Relaxed structures: amorphous W40Ni30P20B10

A learned potential made each cell by melting and quenching, and DFT then relaxed it at 0 K.

A cell of the glass, with its volume free (10 B, 30 Ni, 20 P and 40 W atoms), relaxed in r2SCAN:
100
Lattice="10.8672 0 0 0 10.8672 0 0 0 10.8672" pbc="T T T"
P 2.628 5.987 0.043
W 3.843 2.704 0.122
W 7.351 10.742 0.114
B 6.071 1.873 0.193
W 0.459 2.538 0.164
P 7.218 8.288 0.257
Ni 9.765 0.393 0.398
W 2.807 8.47 0.421
B 8.65 4.623 0.486
W 8.261 2.451 0.873
Ni 4.408 4.925 1.033
W 4.59 0.433 1.147
Ni 5.828 6.93 1.265
Ni 1.943 4.391 1.377
W 0.794 6.997 1.507
W 9.12 8.66 1.669
P 2.489 10.297 1.934
Ni 2.237 1.818 1.962
Ni 5.818 2.838 1.995
P 10.708 10.3 2.095
W 10.116 4.375 2.202
W 7.229 4.964 2.201
P 4.336 8.244 2.332
W 6.403 9.405 2.269
Ni 8.318 0.268 2.611
W 10.345 1.768 2.718
P 9.344 6.567 2.795
P 6.209 0.888 2.971
B 2.209 5.566 3.046
Ni 3.822 3.68 3.126
W 4.579 5.997 3.295
W 7.913 2.78 3.739
W 2.403 7.821 3.739
W 1.376 3.457 3.769
W 7.055 7.248 3.765
B 8.387 9.228 3.77
P 3.325 1.681 3.868
Ni 0.438 6.017 3.93
W 10.662 8.551 3.943
W 4.108 10.234 3.897
W 1.269 10.796 3.915
B 9.97 3.281 4.387
W 8.739 5.27 4.743
B 7.487 1.042 5.024
W 5.934 4.565 4.961
W 5.481 1.794 5.144
W 6.728 9.785 5.12
W 9.306 10.826 5.098
W 2.712 5.307 5.239
W 4.691 7.532 5.442
Ni 0.288 1.912 5.509
Ni 8.895 8.042 5.563
Ni 2.79 1.16 5.928
W 0.147 4.507 5.951
W 2.386 9.098 6.082
P 4.478 10.445 6.229
Ni 8.93 2.983 6.307
W 0.494 7.131 6.287
P 0.817 10.852 6.384
Ni 4.042 3.409 6.461
P 1.968 3.098 6.62
W 6.915 6.814 6.616
Ni 7.44 1.106 6.996
P 8.537 5.136 7.105
P 2.778 6.971 7.198
Ni 9.894 0.63 7.4
Ni 4.503 5.594 7.354
Ni 5.702 9.169 7.397
W 6.447 3.69 7.496
W 8.348 9.426 7.456
W 4.955 1.261 7.877
B 5.105 7.406 8.046
Ni 0.325 9.322 7.984
B 8.819 2.07 8.091
Ni 2.45 10.827 8.056
P 0.327 5.425 8.184
W 0.152 2.933 8.311
W 9.393 7.138 8.315
P 4.349 3.636 8.738
Ni 3.6 8.656 8.664
P 6.677 10.678 8.708
Ni 2.575 2.31 8.869
P 6.326 5.865 8.858
Ni 6.848 7.971 9.054
W 8.814 3.965 9.217
Ni 0.435 0.624 9.33
Ni 7.22 1.918 9.322
W 1.367 7.295 9.262
P 9.615 10.101 9.392
B 1.85 9.602 9.499
P 4.033 10.69 9.684
B 9.471 1.829 9.802
Ni 4.497 6.667 9.893
W 6.324 4.093 10.524
Ni 7.945 6.261 10.479
W 10.842 5.09 10.559
P 10.012 7.463 10.61
Ni 5.183 9.071 10.73
Ni 2.214 0.409 10.803
Ni 0.352 9.322 10.863

A cell of the glass, with its volume free (10 B, 30 Ni, 20 P and 40 W atoms), relaxed in r2SCAN:
100
Lattice="10.9197 0 0 0 10.9197 0 0 0 10.9197" pbc="T T T"
W 10.418 2.173 0.108
B 1.441 8.651 0.061
P 6.709 3.19 0.287
Ni 5.689 6.134 0.277
W 2.178 2.001 0.512
W 8.027 5.167 0.547
P 5.132 8.28 0.508
Ni 8.767 9.319 0.478
Ni 0.792 6.861 0.817
W 4.152 4.202 1.038
W 0.369 10.583 1.023
Ni 8.946 0.487 1.783
Ni 8.654 2.918 1.894
W 0.184 3.992 1.903
Ni 9.644 6.823 1.893
W 6.515 1.403 2.023
Ni 2.287 8.574 2.007
P 7.261 9.875 2.022
P 2.583 10.863 2.019
Ni 4.998 9.951 2.117
Ni 2.358 5.614 2.199
Ni 7.192 6.808 2.394
W 4.62 6.893 2.478
W 4.057 2.085 2.56
W 6.331 4.286 2.6
P 9.03 4.984 2.834
W 1.132 1.812 2.883
P 0.508 7.752 3.032
W 9.26 9.007 3.158
P 10.193 0.413 3.55
B 5.561 0.241 3.683
P 1.716 4.11 3.733
Ni 0.932 9.895 3.737
P 4.022 8.794 3.791
P 7.736 2.601 3.916
Ni 3.497 0.152 3.982
W 4.11 4.731 4.002
Ni 0.087 5.75 3.956
B 6.113 6.198 4.024
Ni 2.526 7.143 4.158
W 7.836 0.187 4.385
W 6.519 8.509 4.356
W 8.485 6.712 4.639
W 5.434 2.254 4.775
Ni 9.058 4.074 4.82
Ni 2.743 2.622 5.024
Ni 6.534 4.753 5.256
W 0.434 7.877 5.582
Ni 5.455 10.58 5.578
Ni 8.777 9.118 5.704
W 4.596 6.714 5.807
W 3.006 9.328 5.823
P 0.765 10.243 5.85
W 1.775 5.263 5.905
P 3.724 0.872 6.102
W 7.941 2.089 6.337
B 9.013 0.14 6.385
Ni 10.197 5.65 6.382
B 2.411 7.31 6.452
Ni 4.081 4.235 6.65
B 5.389 8.768 6.659
P 9.665 3.587 6.913
W 7.094 7.224 6.855
P 6.048 3.407 6.994
P 2.082 3.076 7.077
P 9.522 7.658 7.105
Ni 7.822 4.805 7.266
Ni 1.985 0.227 7.371
B 3.848 8.101 7.395
W 7.122 10.21 7.409
W 10.431 9.917 7.824
W 4.434 10.397 8.074
W 3.034 6.036 8.24
W 9.517 1.393 8.373
W 0.429 4.308 8.416
W 6.582 1.59 8.636
W 2.061 8.604 8.601
Ni 9.512 6.25 8.725
Ni 1.112 1.949 8.869
Ni 8.283 8.486 8.941
W 5.355 7.924 8.964
W 3.406 3.305 9.118
W 5.785 4.284 9.186
Ni 7.193 6.297 9.249
P 2.933 0.897 9.301
W 8.639 3.705 9.349
P 0.86 6.5 9.345
P 8.412 10.56 9.548
B 0.091 0.436 9.797
B 0.826 9.858 9.915
Ni 10.589 8.208 9.98
B 4.064 5.32 10.055
W 6.227 10.188 10.525
Ni 7.979 1.463 10.727
W 4.948 1.606 10.701
Ni 10.33 5.098 10.658
P 8.748 7.253 10.75
W 1.867 4.569 10.762
W 3.271 10.001 10.77
W 3.11 7.068 10.918

A cell of the glass, with its volume free (10 B, 30 Ni, 20 P and 40 W atoms), relaxed in r2SCAN:
100
Lattice="10.8774 0 0 0 10.8774 0 0 0 10.8774" pbc="T T T"
Ni 3.371 5.164 0.264
P 5.888 1.2 0.486
Ni 10.433 4.963 0.456
Ni 0.138 10.812 0.471
P 1.528 1.921 0.574
W 5.883 6.645 0.568
B 10.646 7.139 0.668
W 3.416 7.786 0.731
W 2.901 10.668 0.674
W 3.938 2.663 0.86
P 8.27 4.063 0.895
Ni 1.099 8.579 1.015
W 8.186 0.23 1.062
B 5.122 4.482 1.209
W 5.683 9.443 1.167
W 10.07 2.391 1.403
Ni 1.463 6.202 1.399
W 8.497 6.564 1.371
B 7.752 8.929 1.536
Ni 1.581 3.771 1.827
W 9.782 8.719 2.159
W 6.513 2.744 2.27
B 10.512 6.208 2.276
P 10.187 0.184 2.464
B 3.605 9.386 2.453
W 4.667 0.527 2.558
Ni 6.336 5.318 2.631
P 4.832 7.624 2.644
Ni 2.337 1.55 2.721
W 3.514 5.072 2.847
Ni 1.431 10.041 2.97
W 8.932 4.349 3.119
Ni 7.135 10.229 3.209
B 0.194 3.292 3.281
W 7.15 7.743 3.378
W 2.473 7.562 3.464
W 8.386 1.67 3.616
Ni 4.279 2.825 3.626
Ni 0.723 5.248 3.635
Ni 0.208 1.364 3.949
P 0.343 8.456 4.171
B 7.487 5.678 4.322
W 9.491 6.806 4.322
Ni 9.742 10.178 4.45
W 5.008 6.404 4.67
W 3.675 9.673 4.736
P 3.318 1.171 4.828
W 1.943 3.249 4.824
W 5.904 1 4.853
W 6.309 3.901 4.867
B 4.036 4.351 5.022
Ni 10.152 3.166 5.188
Ni 6.086 8.963 5.29
P 7.775 10.487 5.353
W 2.445 5.879 5.643
W 1.264 10.308 5.614
P 0.055 5.363 5.79
B 2.427 8.185 5.831
P 8.038 2.676 5.874
Ni 8.545 8.537 5.881
Ni 8.763 4.854 6.048
P 0.193 1.486 6.219
Ni 4.401 2.595 6.217
W 7.047 6.681 6.267
W 0.153 8.221 6.649
P 4.964 10.221 6.83
Ni 9.332 10.551 6.91
Ni 2.262 1.443 6.963
W 4.469 7.685 7.052
W 4.811 4.919 7.152
W 6.815 0.977 7.388
W 0.779 3.622 7.351
B 2.155 7.372 7.363
W 9.312 2.187 7.821
W 6.993 9.119 7.823
W 2.681 9.642 7.772
W 7.075 3.942 7.856
P 3.149 3.235 7.987
Ni 2.575 5.382 8.196
P 8.36 6.155 8.168
W 0.312 0.215 8.474
P 9.63 9.018 8.553
Ni 6.235 6.661 8.737
Ni 9.54 4.446 8.791
W 5.156 2.241 9.043
P 4.003 0.136 9.397
P 0.629 5.135 9.364
Ni 2.497 1.721 9.468
P 4.183 6.308 9.464
Ni 9.945 6.93 9.591
W 1.784 7.287 9.583
W 4.846 8.745 9.571
Ni 6.502 10.797 9.763
Ni 0.185 2.834 9.877
P 9.59 1.079 10.049
Ni 5.481 4.5 10.032
P 1.399 9.59 9.958
W 7.669 2.515 10.067
Ni 7.767 5.358 10.133
W 7.738 8.388 10.221

A cell of the glass, with its volume free (10 B, 30 Ni, 20 P and 40 W atoms), relaxed in r2SCAN:
100
Lattice="10.9036 0 0 0 10.9036 0 0 0 10.9036" pbc="T T T"
W 5.126 5.842 0.015
W 9.26 2.353 0.14
Ni 0.918 1.221 0.302
P 2.955 4.902 0.319
P 9.889 6.471 0.599
Ni 10.379 9.933 0.56
P 0.432 3.642 0.694
W 6.999 1.632 1.036
W 4.822 3.414 1.031
W 5.054 8.323 1.15
Ni 7.646 9.087 1.194
Ni 3.414 0.031 1.294
P 2.714 8.825 1.297
Ni 2.544 2.639 1.519
W 7.338 4.63 1.647
Ni 3.116 6.675 1.566
B 6.61 6.732 1.593
W 0.687 7.592 1.801
P 6.005 10.454 1.991
Ni 9.83 4.656 2.105
P 0.263 0.206 2.228
Ni 8.717 7.023 2.286
W 1.532 4.987 2.446
Ni 9.06 0.679 2.454
Ni 10.874 2.422 2.49
Ni 5.149 5.796 2.734
P 6.095 2.931 2.941
B 7.849 10.045 2.986
Ni 1.898 9.781 3.106
P 2.943 1.2 3.152
W 9.857 9.178 3.276
W 6.63 7.923 3.42
W 8.494 2.974 3.496
Ni 3.969 3.331 3.508
Ni 6.876 0.846 3.594
W 4.531 10.18 3.837
Ni 10.523 6.389 3.936
W 3.522 7.756 3.863
P 10.816 4.189 4.105
P 1.1 8.009 4.198
P 3.583 5.376 4.33
W 0.898 0.735 4.561
P 8.576 7.247 4.695
Ni 2.035 3.897 4.836
Ni 9.289 0.711 5.012
Ni 5.938 2.696 5.078
B 7.418 4.094 5.138
B 5.348 8.2 5.149
W 7.271 9.77 5.148
W 5.941 5.816 5.214
B 5.682 0.67 5.307
W 3.497 1.49 5.499
W 10.374 8.779 5.826
W 9.237 5.032 5.87
W 2.094 9.583 5.931
P 8.716 2.622 5.967
W 1.504 6.359 5.969
W 0.263 2.789 6.238
W 4.206 4.186 6.453
W 4.767 9.853 6.499
Ni 7.318 1.093 6.572
W 3.928 7.257 6.735
B 1.933 4.299 6.805
Ni 6.511 7.827 6.8
P 8.802 10.289 6.916
Ni 10.79 0.146 7.017
P 1.922 0.859 7.177
W 6.818 3.706 7.321
P 10.428 6.936 7.428
W 5.018 1.539 7.608
Ni 2.663 2.74 7.831
B 3.24 9.212 7.967
W 0.324 4.745 8.202
W 6.814 10.043 8.202
W 8.463 5.888 8.289
W 5.816 5.983 8.321
W 9.162 3.093 8.377
W 1.642 7.688 8.454
W 2.911 5.352 8.621
B 7.325 7.881 8.65
B 4.454 10.386 8.58
Ni 0.502 1.956 8.725
W 9.462 8.745 8.767
Ni 4.685 3.693 9.036
W 1.293 10.32 9.038
Ni 7.25 1.578 9.092
P 4.017 7.427 9.331
P 10.183 0.495 9.765
W 3.166 1.094 9.763
B 7.364 8.95 10.044
Ni 1.953 3.362 10.079
W 7.105 4.013 10.052
Ni 3.407 9.363 10.094
P 5.388 2.008 10.161
Ni 9.584 4.732 10.408
P 0.416 8.31 10.388
Ni 8.285 10.755 10.398
W 5.665 10.56 10.485
Ni 1.004 5.713 10.598
W 7.718 6.848 10.597

A cell of the glass, with its volume free (10 B, 30 Ni, 20 P and 40 W atoms), relaxed in r2SCAN:
100
Lattice="10.8919 0 0 0 10.8919 0 0 0 10.8919" pbc="T T T"
Ni 3.52 3.539 0.137
W 5.667 5.007 0.162
P 0.094 9.798 0.2
Ni 1.26 2.73 0.427
W 6.717 9.102 0.371
W 9.12 8.047 0.657
Ni 0.801 7.617 0.757
B 10.195 2.749 0.886
W 9.09 0.15 1.083
P 2.641 1.126 1.071
W 4.423 7.478 1.283
P 3.461 5.266 1.374
Ni 4.617 0.123 1.537
W 2.341 9.683 1.467
W 9.459 5.113 1.6
W 5.747 2.593 1.672
B 7.243 4.346 1.713
W 7.109 6.626 1.763
P 7.084 0.663 2.037
W 0.373 1.075 2.334
B 5.97 8.508 2.326
W 8.655 2.664 2.64
W 2.82 3.117 2.593
P 0.467 6.499 2.631
Ni 0.347 3.745 2.718
W 10.671 9.135 2.688
W 7.783 9.353 3.041
W 5.241 4.83 3.079
Ni 5.749 0.614 3.624
W 2.491 5.495 3.556
W 9.147 7.06 3.606
W 2.898 0.768 3.736
B 4.661 2.332 3.669
Ni 7.698 4.959 3.724
W 4.443 9.406 3.672
B 9.631 4.499 3.834
P 1.991 9.145 3.822
B 9.875 1.31 4.058
W 5.908 7.239 4.178
Ni 6.54 2.867 4.283
Ni 0.664 2.261 4.701
B 1.96 3.673 4.84
W 0.435 10.656 4.876
B 4.348 5.791 4.998
W 0.606 7.423 5.023
Ni 0.231 4.585 5.185
W 8.977 2.945 5.294
P 8.916 0.171 5.375
W 4.154 3.612 5.422
W 3.286 7.68 5.4
W 6.818 9.839 5.482
P 7.837 7.544 5.662
W 4.702 1.003 5.835
Ni 9.032 5.545 5.803
B 2.415 0.426 5.899
W 6.428 5.107 5.854
Ni 2.414 5.316 5.987
P 4.532 9.518 6.292
P 6.413 2.727 6.466
Ni 2.268 2.343 6.608
Ni 5.77 7.723 6.796
P 10.492 8.509 6.912
Ni 1.55 9.583 6.919
Ni 7.736 1.031 7.04
B 10.14 4.271 7.063
P 1.608 6.804 7.233
Ni 4.389 5.829 7.264
Ni 8.377 8.932 7.338
Ni 10.06 10.692 7.322
Ni 10.522 2.305 7.456
Ni 1.15 4.287 7.612
Ni 7.68 6.544 7.709
W 8.168 3.853 7.869
W 3.414 0.141 7.98
P 1.079 0.728 7.975
Ni 10.229 6.106 8.001
Ni 5.61 1.603 8.233
W 3.464 8.193 8.167
W 3.935 3.553 8.271
W 6.07 9.913 8.277
P 6.082 5.12 8.504
P 8.58 1.578 8.952
Ni 10.24 8.57 9.115
Ni 1.278 6.994 9.308
P 7.949 8.124 9.345
W 5.628 7.317 9.498
Ni 8.482 10.315 9.478
P 1.985 4.026 9.574
Ni 1.621 9.879 9.557
W 10.38 3.908 9.662
W 10.622 1.095 9.982
Ni 3.404 5.828 9.982
P 5.529 2.836 10.07
W 8.079 5.662 10.09
Ni 3.893 1.371 10.172
W 4.299 9.824 10.223
P 10.476 6.213 10.37
W 6.511 0.708 10.529
P 2.721 7.967 10.551
W 8.072 3.047 10.798

A cell of the glass, with its volume free (10 B, 30 Ni, 20 P and 40 W atoms), relaxed in r2SCAN:
100
Lattice="10.8939 0 0 0 10.8939 0 0 0 10.8939" pbc="T T T"
Ni 6.021 5.976 0.308
P 4.968 2.291 0.404
W 2.081 7.998 0.37
W 5.414 10.713 0.527
P 0.59 6.209 0.612
B 0.053 2.866 0.767
P 3.97 6.54 0.86
W 2.318 2.759 1.044
B 0.855 9.84 0.967
W 2.816 0.158 1.208
Ni 7.055 1.706 1.213
Ni 10.375 8.272 1.275
Ni 8.162 6.513 1.396
Ni 4.458 4.392 1.532
Ni 4.043 8.678 1.638
W 0.208 1.008 1.814
W 8.926 3.656 1.813
Ni 0.564 4.449 1.94
P 6.694 4.654 1.992
W 8.624 10.623 1.967
B 8.408 8.359 2.101
Ni 6.438 8.992 2.068
W 4.625 1.915 2.775
P 6.4 0.183 2.918
W 5.56 6.86 2.866
W 1.637 9.331 3.024
W 3.007 6.487 3.147
Ni 2.618 3.941 3.215
Ni 9.554 7.288 3.389
P 9.248 1.635 3.484
P 10.082 5.065 3.544
W 7.135 2.721 3.615
W 4.086 10.017 3.7
W 2.147 1.353 3.778
P 0.791 7.232 3.852
W 7.701 5.618 3.977
P 8.857 9.305 4.016
Ni 10.511 10.792 4.042
W 4.939 4.467 4.094
W 0.092 2.81 4.546
Ni 6.569 9.409 4.61
Ni 5.806 0.804 4.92
Ni 1.079 5.29 4.9
P 4.259 2.282 5.109
B 3.231 5.429 5.217
P 6.107 7.364 5.218
Ni 8.298 7.793 5.512
W 10.783 8.694 5.519
Ni 2.493 3.45 5.609
W 2.644 7.751 5.553
W 1.857 10.507 5.57
P 6.856 3.963 5.707
W 9.346 4.456 5.846
W 8.183 1.893 6.035
B 1.271 1.871 6.221
Ni 8.64 10.067 6.163
Ni 10.482 0.691 6.34
W 4.395 9.65 6.306
B 9.505 6.566 6.555
P 6.657 10.875 6.671
Ni 3.256 1.451 6.844
W 4.714 4.371 6.821
W 7.32 5.995 6.962
P 0.475 4.743 7.249
W 2.584 5.754 7.323
Ni 5.684 1.814 7.403
P 1.03 7.88 7.414
W 4.946 7.142 7.462
W 10.261 2.669 7.755
W 6.931 8.832 7.882
Ni 1.909 3.143 8.008
W 9.476 8.209 7.987
Ni 0.412 10.079 7.967
P 2.643 10.604 7.957
B 3.963 2.828 8.123
W 7.639 3.45 8.209
Ni 9.567 5.396 8.302
W 8.713 0.263 8.464
W 2.957 8.28 8.712
Ni 4.871 10.432 8.759
P 6.059 5.449 8.985
Ni 0.744 6.679 9.186
Ni 5.236 3.538 9.502
Ni 3.929 5.875 9.636
B 6.695 10.297 9.556
W 3.419 1.434 9.661
Ni 6.599 1.486 9.661
Ni 7.878 6.53 9.664
W 0.62 1.529 9.83
P 2.869 3.935 9.822
W 0.386 4.19 10.039
Ni 1.783 10.17 9.979
W 5.351 8.182 10.097
P 9.863 7.483 10.217
P 8.811 4.549 10.28
W 9.052 2.136 10.492
B 3.709 9.676 10.475
W 10.105 10.264 10.457
B 7.824 0.2 10.705
W 7.887 8.835 10.753
